Relaxed structures from a DFT study of these cases:
- (cyclopentadienyl)trimethoxohafnium adsorbed on amorphous TiO2 with 4.1 OH per nm²
- the reaction O-H* + HfCp(OMe)3 → O-Hf(C5H5)(OMe)2* + MeOH (HfCp(OMe)3 = (cyclopentadienyl)trimethoxohafnium) on amorphous TiO2 with 4.1 OH per nm²
- the reaction HfCp(OMe)3 → Hf(C5H5)(OMe)2* + OMe* (HfCp(OMe)3 = (cyclopentadienyl)trimethoxohafnium) on amorphous TiO2 with 4.1 OH per nm²
- the reaction O-H* + HfCp(OMe)3 → O-Hf(OMe)3* + CpH (HfCp(OMe)3 = (cyclopentadienyl)trimethoxohafnium) on amorphous TiO2 with 4.1 OH per nm²

They can include metastable forms and reference structures, such as a clean host or a free molecule. Learned potentials proposed many of the starting structures, and made any amorphous part.

A slab (C7H16HfO77Ti36), relaxed in r2SCAN+rVV10 with the first 47 atoms held:
137
Lattice="13 0 0 -6.5 11.2583 0 0 0 32.5" pbc="T T F"
O 7.145 3.862 6
O -3.152 5.491 6.403
O 4.19 3.112 6.476
O 3.922 0.177 6.751
Ti 8.773 4.061 6.781
O -2.293 8.465 6.923
O 9.6 2.466 7.042
Ti 5.65 3.967 7.07
Ti -2.344 6.75 7.476
Ti 3.905 1.723 7.724
O 5.365 5.664 7.66
Ti -2.189 10.043 7.885
O -0.652 6.258 7.987
Ti 9.406 1.253 8.396
O 8.118 4.448 8.43
O 4.618 8.38 8.356
O 4.009 11.092 8.418
O 5.609 2.754 8.466
O 7.615 0.843 8.588
O 2.293 1.978 8.579
O -0.467 9.516 8.633
O -3.709 9.711 8.83
Ti 5.281 6.845 9.042
O 4.681 0.531 9.054
O -3.212 6.684 9.059
O 7.301 7.459 9.077
O 1.489 4.777 9.332
O 6.505 10.214 9.358
Ti 4.756 9.804 9.48
Ti 6.247 1.338 9.596
Ti 8.244 5.801 9.605
Ti 0.101 5.889 9.558
Ti -5.105 9.102 9.731
O 9.809 2.031 9.945
O 3.756 6.204 9.909
Ti 1.299 1.832 10.098
Ti 0.307 9.35 10.187
O 2.165 9.78 10.227
O -0.526 1.768 10.281
O 6.402 5.481 10.282
O 0.693 7.411 10.531
Ti 2.87 4.807 10.566
O -1.097 5.112 10.661
O 4.293 3.589 10.766
O 5.373 8.192 10.752
O -0.17 11.157 10.923
O 1.778 0.325 10.963
O 6.778 2.552 11.074
Ti 10.989 1.448 11.209
O 8.926 5.054 11.157
O -1.385 8.987 11.239
O 4.375 10.755 11.279
O 1.795 3.072 11.36
Ti 5.825 4.231 11.423
O -4.388 8.748 11.425
Ti -2.439 4.946 11.859
Ti 2.637 10.193 11.967
O 1.966 5.52 12.097
O 8.698 0.737 12.207
O 10.642 3.052 12.207
Ti 1.539 7.3 12.267
Ti -2.818 8.583 12.301
O 4.706 5.575 12.361
Ti 5.075 7.49 12.355
O 3.132 8.128 12.35
O 0.931 9.357 12.436
O -2.421 6.769 12.533
Ti -0.74 10.458 12.597
Ti 2.162 0.086 12.722
O -2.688 10.597 12.731
Ti 7.371 1.88 12.778
O 6.815 6.987 12.961
O 11.917 1.189 13.092
Ti 1.858 3.367 13.242
O 6.37 3.861 13.271
O 6.112 0.794 13.424
O 5.466 8.97 13.453
O 2.188 1.624 13.617
O -5.577 10.329 13.578
O -2.181 4.777 13.835
O 0.498 6.855 13.834
H 0.271 5.916 13.946
O -1.149 9.095 13.895
Ti 5.423 10.792 13.874
Ti -1.515 2.972 13.956
O 0.253 3.619 13.994
Ti 7.353 8.349 13.978
O 3.478 10.481 13.993
O -3.737 8.231 14.05
O 3.271 4.021 14.208
Ti 4.808 4.936 14.172
O 8.204 2.476 14.344
Ti -2.878 6.483 14.429
O 4.408 6.675 14.641
O 8.535 5.757 14.904
Ti 7.59 4.216 15.067
Ti -0.295 8.226 15.167
H 4.854 1.988 15.328
O 10.646 2.38 15.384
O 1.434 8.788 15.436
O -1.602 6.957 15.617
Ti 2.726 10.057 15.616
O 5.857 11.1 15.614
O 5.93 4.662 15.653
O 6.764 8.157 15.677
O 7.777 0.183 15.79
H -2.938 11.013 15.964
Ti 8.909 1.82 16.083
Ti 5.052 7.566 16.109
H 6.309 10.37 16.065
C 4.696 1.626 16.333
O 4.004 8.974 16.403
O 8.384 3.535 16.535
H 10.974 0.315 16.574
O 10.009 0.29 16.729
C 4.008 0.441 16.672
O -0.776 9.397 16.68
H -1.692 9.229 16.925
Hf 6.439 0.091 17.366
H 5.4 5.651 17.416
C 5.136 2.229 17.534
H 5.71 3.139 17.601
O 5.042 6.534 17.592
O 7.951 1.456 17.854
C 4.024 0.305 18.081
C 4.726 1.412 18.615
H -2.918 10.76 18.653
O 0.489 10.364 18.92
C 8.158 2.207 19.031
H 7.583 3.138 19.007
H 9.216 2.46 19.13
H -0.117 8.405 19.108
H 4.921 1.596 19.661
C 0.299 9.223 19.707
H 7.861 1.604 19.892
H 1.256 8.894 20.122
H -0.387 9.436 20.534

A slab (C7H16HfO77Ti36), relaxed in r2SCAN+rVV10 with the first 47 atoms held:
137
Lattice="13 0 0 -6.5 11.2583 0 0 0 32.5" pbc="T T F"
O 7.145 3.862 6
O -3.152 5.491 6.403
O 4.19 3.112 6.476
O 3.922 0.177 6.751
Ti 8.773 4.061 6.781
O -2.293 8.465 6.923
O 9.6 2.466 7.042
Ti 5.65 3.967 7.069
Ti -2.344 6.75 7.476
Ti 3.905 1.723 7.724
O 5.365 5.664 7.66
Ti -2.189 10.043 7.885
O -0.652 6.258 7.987
Ti 9.406 1.253 8.396
O 8.118 4.448 8.43
O 4.618 8.38 8.356
O 4.009 11.092 8.418
O 5.609 2.754 8.466
O 7.615 0.843 8.588
O 2.293 1.978 8.579
O -0.467 9.516 8.633
O -3.709 9.711 8.83
Ti 5.281 6.845 9.042
O 4.681 0.531 9.054
O -3.212 6.684 9.059
O 7.301 7.459 9.077
O 1.489 4.777 9.332
O 6.505 10.214 9.358
Ti 4.756 9.804 9.48
Ti 6.247 1.338 9.596
Ti 8.244 5.801 9.605
Ti 0.102 5.889 9.558
Ti -5.104 9.102 9.731
O 9.808 2.031 9.945
O 3.756 6.204 9.909
Ti 1.299 1.832 10.098
Ti 0.307 9.35 10.187
O 2.165 9.78 10.227
O -0.526 1.768 10.281
O 6.402 5.481 10.282
O 0.693 7.411 10.531
Ti 2.87 4.807 10.566
O -1.097 5.112 10.661
O 4.293 3.589 10.766
O 5.373 8.192 10.752
O -0.17 11.157 10.923
O 1.778 0.325 10.963
O 6.779 2.555 11.07
Ti 10.989 1.449 11.208
O 8.927 5.058 11.158
O -1.383 8.985 11.253
O 4.374 10.755 11.278
O 1.794 3.075 11.357
Ti 5.824 4.233 11.425
O -4.394 8.74 11.425
Ti -2.439 4.947 11.861
Ti 2.639 10.19 11.967
O 1.967 5.519 12.098
O 8.698 0.734 12.206
O 10.636 3.051 12.208
Ti 1.539 7.3 12.267
Ti -2.829 8.58 12.302
O 4.71 5.579 12.365
Ti 5.08 7.494 12.359
O 3.133 8.129 12.353
O 0.931 9.353 12.432
O -2.418 6.77 12.538
Ti -0.741 10.45 12.599
Ti 2.164 0.096 12.725
O -2.693 10.588 12.737
Ti 7.37 1.876 12.77
O 6.819 6.995 12.964
O 11.922 1.191 13.086
Ti 1.857 3.381 13.239
O 6.374 3.863 13.271
O 6.105 0.797 13.408
O 5.469 8.978 13.454
O 2.195 1.637 13.611
O -5.574 10.339 13.582
O -2.182 4.776 13.837
O 0.478 6.844 13.82
H 0.243 5.907 13.924
O -1.129 9.126 13.938
Ti 5.423 10.8 13.88
Ti -1.519 2.968 13.956
O 0.251 3.622 13.991
Ti 7.357 8.361 13.979
O 3.482 10.492 13.996
O -3.732 8.234 14.05
O 3.269 4.036 14.21
Ti 4.813 4.939 14.176
O 8.18 2.456 14.356
Ti -2.878 6.481 14.433
O 4.428 6.681 14.648
O 8.533 5.756 14.906
Ti 7.594 4.209 15.071
H 5.011 1.982 15.195
Ti -0.273 8.212 15.172
O 10.631 2.363 15.369
O 1.471 8.757 15.382
O -1.6 6.954 15.619
Ti 2.726 10.049 15.613
H -2.752 10.929 15.578
O 5.851 11.115 15.619
O 5.933 4.644 15.659
O 6.776 8.177 15.681
O 7.77 0.144 15.801
Ti 8.888 1.803 16.082
Ti 5.065 7.582 16.114
H 6.322 10.398 16.071
C 4.725 1.582 16.155
C 4.043 0.363 16.355
O 4.007 8.979 16.419
O 8.401 3.529 16.533
H 10.956 0.331 16.602
O 9.99 0.296 16.751
O -0.68 9.323 16.753
H -1.539 9.067 17.108
Hf 6.364 0.1 17.339
C 4.971 2.158 17.427
H 5.447 5.652 17.371
H 5.487 3.089 17.6
O 5.083 6.527 17.579
C 3.862 0.185 17.749
O 7.865 1.463 17.834
H -3.132 10.607 18.224
C 4.432 1.297 18.411
H 7.545 3.212 18.895
C 8.028 2.238 19.005
O 0.203 10.559 19.06
H 9.092 2.399 19.195
H 4.473 1.45 19.479
H -0.444 8.666 19.544
H 7.599 1.694 19.85
C -0.281 9.649 20.002
H -1.231 9.994 20.43
H 0.44 9.53 20.816

A slab (C8H20HfO78Ti36), relaxed in r2SCAN+rVV10 with the first 47 atoms held:
143
Lattice="13 0 0 -6.5 11.2583 0 0 0 32.5" pbc="T T F"
O 7.145 3.862 6
O -3.152 5.491 6.403
O 4.19 3.112 6.476
O 3.922 0.177 6.751
Ti 8.773 4.061 6.781
O -2.293 8.465 6.923
O 9.6 2.466 7.042
Ti 5.65 3.967 7.07
Ti -2.344 6.75 7.476
Ti 3.905 1.723 7.724
O 5.365 5.664 7.66
Ti -2.189 10.043 7.885
O -0.652 6.258 7.987
Ti 9.406 1.253 8.396
O 8.118 4.448 8.43
O 4.618 8.38 8.356
O 4.009 11.092 8.418
O 5.609 2.754 8.466
O 7.615 0.843 8.588
O 2.293 1.978 8.579
O -0.467 9.516 8.633
O -3.709 9.711 8.83
Ti 5.281 6.845 9.042
O 4.681 0.531 9.054
O -3.212 6.684 9.059
O 7.301 7.459 9.077
O 1.489 4.777 9.332
O 6.505 10.214 9.358
Ti 4.756 9.804 9.48
Ti 6.247 1.338 9.596
Ti 8.244 5.801 9.605
Ti 0.102 5.889 9.558
Ti -5.104 9.102 9.731
O 9.808 2.031 9.946
O 3.756 6.204 9.909
Ti 1.299 1.832 10.098
Ti 0.307 9.35 10.187
O 2.165 9.78 10.227
O -0.526 1.768 10.281
O 6.402 5.481 10.282
O 0.693 7.411 10.531
Ti 2.87 4.807 10.566
O -1.097 5.112 10.661
O 4.293 3.589 10.766
O 5.373 8.192 10.752
O -0.17 11.157 10.923
O 1.778 0.325 10.963
O 6.778 2.565 11.109
Ti 10.992 1.423 11.2
O 8.898 5.036 11.154
O -1.387 8.98 11.244
O 1.802 3.086 11.345
O 4.366 10.738 11.253
O -4.404 8.763 11.445
Ti 5.799 4.268 11.456
Ti -2.453 4.949 11.829
Ti 2.683 10.078 11.95
O 1.946 5.517 12.097
O 8.793 0.678 12.222
O 10.694 3.056 12.153
O 4.653 5.597 12.306
Ti 1.506 7.299 12.292
O 3.118 8.145 12.346
Ti -2.826 8.587 12.31
Ti 5.103 7.518 12.382
O 0.926 9.35 12.425
O -2.448 6.769 12.506
Ti -0.755 10.438 12.611
Ti 2.18 0.151 12.746
Ti 7.481 1.8 12.681
O -2.685 10.625 12.701
O 6.826 7.014 12.939
O 11.884 1.178 13.123
Ti 1.89 3.452 13.225
O 5.556 9.114 13.27
O 6.264 3.969 13.39
O 6.259 0.726 13.485
O 2.274 1.72 13.593
O -5.5 10.431 13.7
O -2.166 4.777 13.774
O 0.473 6.878 13.834
Ti -1.457 3.001 13.88
H 0.214 5.947 13.932
Ti 7.356 8.439 13.914
O -1.183 9.133 13.915
O 0.269 3.651 13.97
O -3.754 8.176 14.05
Ti 5.386 10.807 13.989
O 8.332 2.637 14.11
Ti 4.745 5.099 14.154
O 3.537 10.424 14.191
O 3.194 4.188 14.27
Ti -2.916 6.445 14.406
O 4.511 6.877 14.462
H 7.081 0.295 15.027
O 8.568 5.567 14.995
Ti 7.411 4.222 15.066
Ti -0.386 8.275 15.262
O 10.727 2.472 15.372
O 1.467 8.724 15.395
O 6.69 8.193 15.548
O 7.871 0.287 15.598
O -1.638 6.881 15.554
O 5.879 5.04 15.695
Ti 9.009 1.873 15.764
Ti 2.697 9.958 15.826
O 5.802 11.071 15.751
Ti 5.182 7.301 16.241
H 6.331 10.379 16.174
O 8.039 3.172 16.514
O 3.933 8.696 16.616
H 10.882 0.426 16.682
O -0.75 9.271 16.731
O 9.907 0.42 16.775
O 3.555 6.273 17.016
H 0.048 9.601 17.186
H 3.681 5.37 17.313
H -0.257 6.419 17.333
H 8.119 7.135 17.429
O 6.097 6.956 17.769
O 1.809 9.683 17.774
H 7.562 5.512 17.907
H 1.623 4.693 18.123
C 7.414 6.586 18.065
Hf 2.598 7.761 18.129
C 0.381 6.529 18.198
H 7.762 0.304 18.417
C 1.344 5.596 18.644
C 1.733 10.659 18.809
H 7.628 6.817 19.114
H -0.364 8.409 19.115
C 0.296 7.558 19.172
H 2.727 10.909 19.183
O 3.878 8.252 19.441
H 1.123 10.27 19.631
C 1.879 6.059 19.863
C 1.221 7.272 20.193
H 2.658 5.581 20.439
H 5.414 7.357 20.445
C 4.569 8.027 20.629
H 4.952 8.973 21.02
H 1.421 7.884 21.06
H 3.918 7.576 21.389

A slab (C3H14HfO78Ti36), relaxed in r2SCAN+rVV10 with the first 47 atoms held:
132
Lattice="13 0 0 -6.5 11.2583 0 0 0 32.5" pbc="T T F"
O 7.145 3.862 6
O -3.152 5.491 6.403
O 4.19 3.112 6.476
O 3.922 0.177 6.751
Ti 8.773 4.061 6.781
O -2.293 8.465 6.923
O 9.6 2.466 7.042
Ti 5.65 3.967 7.07
Ti -2.344 6.75 7.476
Ti 3.905 1.723 7.724
O 5.365 5.664 7.66
Ti -2.189 10.043 7.885
O -0.652 6.258 7.987
Ti 9.406 1.253 8.396
O 8.118 4.448 8.43
O 4.618 8.38 8.356
O 4.009 11.092 8.418
O 5.609 2.754 8.466
O 7.615 0.843 8.588
O 2.293 1.978 8.579
O -0.467 9.516 8.633
O -3.709 9.711 8.83
Ti 5.281 6.845 9.042
O 4.681 0.531 9.054
O -3.212 6.684 9.059
O 7.301 7.459 9.077
O 1.489 4.777 9.332
O 6.505 10.214 9.358
Ti 4.756 9.804 9.48
Ti 6.247 1.338 9.596
Ti 8.244 5.801 9.605
Ti 0.102 5.889 9.558
Ti -5.104 9.102 9.731
O 9.808 2.031 9.946
O 3.756 6.204 9.909
Ti 1.299 1.832 10.098
Ti 0.307 9.35 10.187
O 2.165 9.78 10.227
O -0.526 1.768 10.281
O 6.402 5.481 10.282
O 0.693 7.411 10.531
Ti 2.87 4.807 10.566
O -1.097 5.112 10.661
O 4.293 3.589 10.766
O 5.373 8.192 10.752
O -0.17 11.157 10.923
O 1.778 0.325 10.963
O 6.778 2.563 11.07
Ti 10.991 1.416 11.199
O 8.883 5.027 11.152
O -1.397 8.989 11.247
O 1.809 3.089 11.335
O 4.378 10.711 11.285
Ti 5.812 4.258 11.441
O -4.385 8.777 11.433
Ti -2.465 4.948 11.821
Ti 2.657 10.11 11.951
O 8.779 0.709 12.147
O 10.702 3.056 12.125
O 1.982 5.523 12.1
Ti 1.509 7.3 12.302
Ti -2.824 8.578 12.329
O 4.724 5.6 12.378
Ti 5.092 7.527 12.378
O 3.123 8.15 12.387
O 0.92 9.344 12.41
O -2.465 6.763 12.509
Ti -0.761 10.422 12.613
Ti 2.141 0.097 12.737
Ti 7.466 1.82 12.664
O -2.688 10.644 12.724
O 6.815 7.057 12.974
O 11.892 1.188 13.092
Ti 1.88 3.417 13.2
O 6.355 3.874 13.317
O 6.312 0.701 13.503
O 5.425 9.028 13.486
O 2.143 1.672 13.584
O -5.558 10.36 13.652
Ti -1.429 3.005 13.845
O -2.236 4.744 13.759
O 0.483 6.86 13.831
O 0.266 3.726 13.918
H 0.242 5.923 13.931
O -1.207 9.097 13.89
Ti 7.343 8.43 14.008
Ti 5.275 10.818 13.992
O 8.383 2.533 14.133
O -3.776 8.172 14.064
O 3.268 4.047 14.209
Ti 4.813 4.938 14.193
O 3.443 10.622 14.215
Ti -2.948 6.418 14.413
O 4.449 6.676 14.685
H 7.091 0.455 15.025
O 8.51 5.578 14.994
H 4.526 1.85 15.054
Ti 7.51 4.106 15.064
Ti -0.431 8.247 15.271
O 1.369 8.853 15.289
O 10.822 2.471 15.369
O -1.641 6.804 15.523
O 5.9 4.608 15.695
O 6.782 8.155 15.703
O 5.814 11.168 15.707
O 7.683 0.357 15.807
Ti 9.139 1.85 15.781
Ti 2.635 9.942 15.915
H 3.194 1.263 16.059
C 4.195 1.706 16.088
H 6.438 10.564 16.129
Ti 5.109 7.529 16.161
O 8.245 3.166 16.543
O 4.013 8.914 16.481
H 4.133 2.683 16.574
H 10.919 0.405 16.673
O -0.918 9.19 16.71
O 9.947 0.44 16.808
O 5.077 0.87 16.773
Hf -0.177 10.84 17.442
H 5.484 5.606 17.524
O 5.129 6.5 17.637
O 1.736 9.962 17.72
H 2.957 8.821 18.93
C 2.474 9.8 18.93
H 3.237 10.578 19.003
O -0.462 10.968 19.33
H 1.787 9.879 19.773
H 4.7 1.001 20.22
C 5.416 0.213 20.478
H -1.617 10.671 20.998
H 6.162 0.63 21.161

A slab (C3H14HfO78Ti36), relaxed in r2SCAN+rVV10 with the first 47 atoms held:
132
Lattice="13 0 0 -6.5 11.2583 0 0 0 32.5" pbc="T T F"
O 7.145 3.862 6
O -3.152 5.491 6.403
O 4.19 3.112 6.476
O 3.922 0.177 6.751
Ti 8.773 4.061 6.781
O -2.293 8.465 6.923
O 9.6 2.466 7.042
Ti 5.65 3.967 7.07
Ti -2.344 6.75 7.476
Ti 3.905 1.723 7.724
O 5.365 5.664 7.66
Ti -2.189 10.043 7.885
O -0.652 6.258 7.987
Ti 9.406 1.253 8.396
O 8.118 4.448 8.43
O 4.618 8.38 8.356
O 4.009 11.092 8.418
O 5.609 2.754 8.466
O 7.615 0.843 8.588
O 2.293 1.978 8.579
O -0.467 9.516 8.633
O -3.709 9.711 8.83
Ti 5.281 6.845 9.042
O 4.681 0.531 9.054
O -3.212 6.684 9.059
O 7.301 7.459 9.077
O 1.489 4.777 9.332
O 6.505 10.214 9.358
Ti 4.756 9.804 9.48
Ti 6.247 1.338 9.596
Ti 8.244 5.801 9.605
Ti 0.102 5.889 9.558
Ti -5.104 9.102 9.731
O 9.808 2.031 9.946
O 3.756 6.204 9.909
Ti 1.299 1.832 10.098
Ti 0.307 9.35 10.187
O 2.165 9.78 10.227
O -0.526 1.768 10.281
O 6.402 5.481 10.282
O 0.693 7.411 10.531
Ti 2.87 4.807 10.566
O -1.097 5.112 10.661
O 4.293 3.589 10.766
O 5.373 8.192 10.752
O -0.17 11.157 10.923
O 1.778 0.325 10.963
O 6.778 2.563 11.071
Ti 10.991 1.416 11.199
O 8.883 5.027 11.152
O -1.396 8.989 11.248
O 1.809 3.089 11.336
O 4.378 10.712 11.285
Ti 5.812 4.258 11.441
O -4.385 8.776 11.433
Ti -2.465 4.948 11.821
Ti 2.656 10.112 11.951
O 8.778 0.709 12.148
O 10.702 3.056 12.126
O 1.982 5.523 12.1
Ti 1.509 7.3 12.301
Ti -2.824 8.578 12.329
O 4.724 5.6 12.379
Ti 5.091 7.527 12.377
O 3.124 8.15 12.387
O 0.92 9.343 12.41
O -2.464 6.763 12.508
Ti -0.762 10.422 12.613
Ti 2.14 0.097 12.738
Ti 7.465 1.822 12.666
O -2.689 10.643 12.724
O 6.814 7.056 12.975
O 11.893 1.188 13.093
Ti 1.882 3.416 13.2
O 6.356 3.873 13.317
O 6.312 0.702 13.503
O 5.425 9.027 13.487
O 2.145 1.671 13.585
O -5.559 10.359 13.652
Ti -1.428 3.004 13.845
O -2.234 4.744 13.759
O 0.483 6.86 13.829
O 0.267 3.725 13.919
H 0.243 5.923 13.931
O -1.206 9.098 13.89
Ti 7.343 8.428 14.009
Ti 5.277 10.818 13.993
O 8.385 2.534 14.134
O -3.776 8.173 14.063
O 3.27 4.045 14.21
Ti 4.814 4.938 14.193
O 3.444 10.623 14.216
Ti -2.945 6.418 14.413
O 4.446 6.675 14.686
H 7.094 0.455 15.023
O 8.513 5.579 14.994
H 4.511 1.868 15.072
Ti 7.512 4.108 15.064
Ti -0.429 8.248 15.271
O 1.37 8.854 15.286
O 10.823 2.472 15.37
O -1.639 6.804 15.524
O 5.902 4.612 15.695
O 6.781 8.151 15.703
O 5.814 11.168 15.709
O 7.685 0.357 15.806
Ti 9.14 1.852 15.783
Ti 2.637 9.942 15.914
H 3.188 1.305 16.1
C 4.197 1.727 16.111
H 6.435 10.562 16.133
Ti 5.107 7.527 16.161
O 8.246 3.17 16.542
O 4.013 8.913 16.481
H 4.165 2.703 16.602
H 10.919 0.406 16.675
O -0.918 9.189 16.71
O 9.947 0.441 16.81
O 5.075 0.87 16.776
Hf -0.175 10.841 17.438
H 5.479 5.605 17.522
O 5.122 6.497 17.638
O 1.735 9.962 17.719
H 2.901 8.755 18.92
C 2.463 9.755 18.927
H 3.262 10.495 19.009
O -0.454 10.98 19.327
H 1.78 9.858 19.771
H 4.704 1.067 20.131
C 5.387 0.268 20.436
H -1.688 10.752 20.95
H 6.115 0.682 21.14

A slab (C7H16HfO77Ti36), relaxed in r2SCAN+rVV10 with the first 47 atoms held:
137
Lattice="13 0 0 -6.5 11.2583 0 0 0 32.5" pbc="T T F"
O 7.145 3.862 6
O -3.152 5.491 6.403
O 4.19 3.112 6.476
O 3.922 0.177 6.751
Ti 8.773 4.061 6.781
O -2.293 8.465 6.923
O 9.6 2.466 7.042
Ti 5.65 3.967 7.07
Ti -2.344 6.75 7.476
Ti 3.905 1.723 7.724
O 5.365 5.664 7.66
Ti -2.189 10.043 7.885
O -0.652 6.258 7.987
Ti 9.406 1.253 8.396
O 8.118 4.448 8.43
O 4.618 8.38 8.356
O 4.009 11.092 8.418
O 5.609 2.754 8.466
O 7.615 0.843 8.588
O 2.293 1.978 8.579
O -0.467 9.516 8.633
O -3.709 9.711 8.83
Ti 5.281 6.845 9.042
O 4.681 0.531 9.054
O -3.212 6.684 9.059
O 7.301 7.459 9.077
O 1.489 4.777 9.332
O 6.505 10.214 9.358
Ti 4.756 9.804 9.48
Ti 6.247 1.338 9.596
Ti 8.244 5.801 9.605
Ti 0.101 5.889 9.558
Ti -5.105 9.102 9.731
O 9.809 2.031 9.945
O 3.756 6.204 9.909
Ti 1.299 1.832 10.098
Ti 0.307 9.35 10.187
O 2.165 9.78 10.227
O -0.526 1.768 10.281
O 6.402 5.481 10.282
O 0.693 7.411 10.531
Ti 2.87 4.807 10.566
O -1.097 5.112 10.661
O 4.293 3.589 10.766
O 5.373 8.192 10.752
O -0.17 11.157 10.923
O 1.778 0.325 10.963
O 6.794 2.572 11.095
Ti 10.993 1.419 11.187
O 8.927 5.044 11.158
O 1.822 3.08 11.331
O -1.392 8.973 11.259
O 4.389 10.727 11.288
Ti 5.806 4.245 11.44
O -4.376 8.735 11.433
Ti -2.44 4.949 11.858
Ti 2.637 10.143 11.958
O 1.948 5.524 12.092
O 8.773 0.739 12.175
O 10.716 3.044 12.162
O 4.653 5.6 12.312
Ti 1.505 7.301 12.3
O 3.112 8.153 12.331
Ti -2.81 8.569 12.338
Ti 5.044 7.503 12.355
O 0.924 9.37 12.435
O -2.417 6.743 12.568
Ti -0.76 10.456 12.62
Ti 2.143 0.103 12.738
Ti 7.488 1.883 12.734
O -2.705 10.621 12.715
O 12.005 1.174 13.02
O 6.763 6.974 13.029
Ti 1.862 3.402 13.2
O 6.247 3.904 13.337
O 5.474 9.028 13.378
O 6.249 0.765 13.461
O 2.163 1.66 13.606
O -5.571 10.352 13.64
O -2.244 4.699 13.847
Ti 5.354 10.813 13.828
Ti -1.472 2.976 13.885
O 0.231 3.693 13.853
O 0.52 6.929 13.88
O -1.196 9.135 13.911
H 0.272 5.998 13.999
Ti 7.324 8.377 13.991
O 3.48 10.502 14.01
Ti 4.709 5.027 14.143
O -3.792 8.155 14.078
O 8.36 2.68 14.163
O 3.196 4.076 14.247
Ti -2.924 6.421 14.468
O 4.274 6.796 14.522
H 7.003 0.454 15.017
Ti 7.394 4.219 15.042
O 8.576 5.584 15.11
O 10.704 2.072 15.225
Ti -0.409 8.335 15.322
O 1.321 8.931 15.501
O 7.779 0.383 15.602
O 5.817 4.974 15.621
O -1.618 6.851 15.569
O 6.678 8.201 15.675
Ti 2.696 10.106 15.668
O 5.81 11.088 15.656
Ti 8.919 1.891 15.99
H 6.22 10.276 16.004
Ti 4.979 7.519 16.07
H 1.844 3.057 16.386
O 3.97 8.956 16.364
O 7.736 3.187 16.499
H 0.832 4.506 16.501
O -0.178 2.721 16.579
O 9.779 0.277 16.78
O -1.048 9.218 16.78
C 0.959 3.482 16.871
H -2.321 4.444 17.059
H -1.946 9.058 17.086
Hf 11.634 1.264 17.16
O 10.009 2.547 17.613
H 5.241 5.71 17.59
O 4.883 6.606 17.633
C 10.167 3.933 17.883
H 1.146 3.53 17.95
H 9.185 4.384 18.033
H 6.913 9.97 18.007
H 1.517 1.119 18.461
C 6.437 10.808 18.499
C 0.526 0.807 18.755
H -2.232 4.055 18.789
H 4.406 10.015 18.944
C 5.121 10.819 19.022
C -0.427 1.6 19.436
C 11.4 0.826 19.605
H -0.284 2.62 19.762
H 10.478 1.162 20.053
